Relaxed surfaces of TiSi2 (Cmcm)

Miller indices refer to the conventional cell with roughly a = 3.5 Å, b = 13.5 Å, c = 3.6 Å. A slab's termination, or an adsorbate's site, needn't be the most stable one. Unless it was free, the lattice is the bulk crystal's, which may come from another functional.

A (131) slab with Cl added as an adsorbate (ClSi32Ti16), relaxed in r2SCAN with the first 24 atoms held:
49
Lattice="3.7186 7.7313 0 -6.3122 7.7313 0 0 0 21.6012" pbc="T T F"
Si -1.935 2.872 5.944
Si -3.232 10.603 5.944
Si -0.618 0.922 6.208
Si -3.172 5.698 6.215
Si -0.654 5.676 6.218
Si 1.844 5.698 6.215
Si -1.915 8.653 6.208
Si -1.951 13.408 6.218
Ti -4.408 8.087 6.27
Ti 0.607 8.087 6.27
Ti 0.589 3.327 6.486
Ti -0.708 11.058 6.486
Si 0.605 1.521 8.266
Ti -1.918 6.852 8.339
Ti 3.098 6.852 8.339
Si -0.692 9.252 8.266
Si -3.156 4.489 8.426
Si 1.86 4.489 8.426
Si -0.639 4.5 8.451
Ti -3.171 9.853 8.53
Ti 1.845 9.853 8.53
Si -1.936 12.232 8.451
Si -4.422 7.274 8.621
Si 0.593 7.274 8.621
Si -3.196 8.158 10.515
Si 1.828 8.186 10.481
Si -0.659 3.229 10.644
Ti -4.42 5.599 10.569
Ti 0.581 5.608 10.56
Si -4.452 10.983 10.633
Si -1.95 10.97 10.608
Si 0.568 10.969 10.663
Si -1.911 6.18 10.841
Ti -5.686 8.617 10.797
Ti -0.689 8.614 10.777
Si -3.196 13.936 10.814
Ti -1.875 4.381 12.608
Ti -3.178 12.142 12.61
Si -0.638 6.762 12.81
Ti 1.834 7.38 12.836
Si -4.434 9.862 12.816
Si -1.908 9.875 12.799
Si -1.949 14.458 12.82
Si -0.641 2.075 12.878
Si 0.596 9.754 12.879
Ti -3.172 7.443 13.074
Si -0.653 12.444 13.11
Si 0.651 4.838 13.168
Cl -3.065 7.635 15.306

A (131) slab with Cl added as an adsorbate (ClSi32Ti16), relaxed in r2SCAN with the first 24 atoms held:
49
Lattice="3.7186 7.7313 0 -6.3122 7.7313 0 0 0 21.6012" pbc="T T F"
Si -1.935 2.872 5.944
Si -3.232 10.603 5.944
Si -0.618 0.922 6.208
Si -3.172 5.698 6.215
Si -0.654 5.676 6.218
Si 1.844 5.698 6.215
Si -1.915 8.653 6.208
Si -1.951 13.408 6.218
Ti -4.408 8.087 6.27
Ti 0.607 8.087 6.27
Ti 0.589 3.327 6.486
Ti -0.708 11.058 6.486
Si 0.605 1.521 8.266
Ti -1.918 6.852 8.339
Ti 3.098 6.852 8.339
Si -0.692 9.252 8.266
Si -3.156 4.489 8.426
Si 1.86 4.489 8.426
Si -0.639 4.5 8.451
Ti -3.171 9.853 8.53
Ti 1.845 9.853 8.53
Si -1.936 12.232 8.451
Si -4.422 7.274 8.621
Si 0.593 7.274 8.621
Si -3.193 8.192 10.474
Si 1.82 8.179 10.493
Si -0.658 3.229 10.647
Ti -4.438 5.612 10.57
Ti 0.598 5.605 10.581
Si -4.427 10.962 10.634
Ti -5.691 8.633 10.733
Si -1.939 10.969 10.653
Si 0.559 10.97 10.66
Si -1.91 6.211 10.847
Ti -0.685 8.61 10.76
Si -3.2 13.953 10.867
Ti -1.973 4.384 12.619
Ti -3.227 12.143 12.639
Si -0.66 6.722 12.836
Ti -3.181 7.414 12.836
Si -1.936 14.655 12.838
Si -0.652 2.002 12.916
Si 0.512 4.377 12.915
Ti 1.839 7.423 12.903
Si -4.462 9.73 12.88
Si -1.955 9.828 12.882
Si 0.558 9.772 12.879
Si -0.696 12.689 13.193
Cl 1.932 5.609 14.649
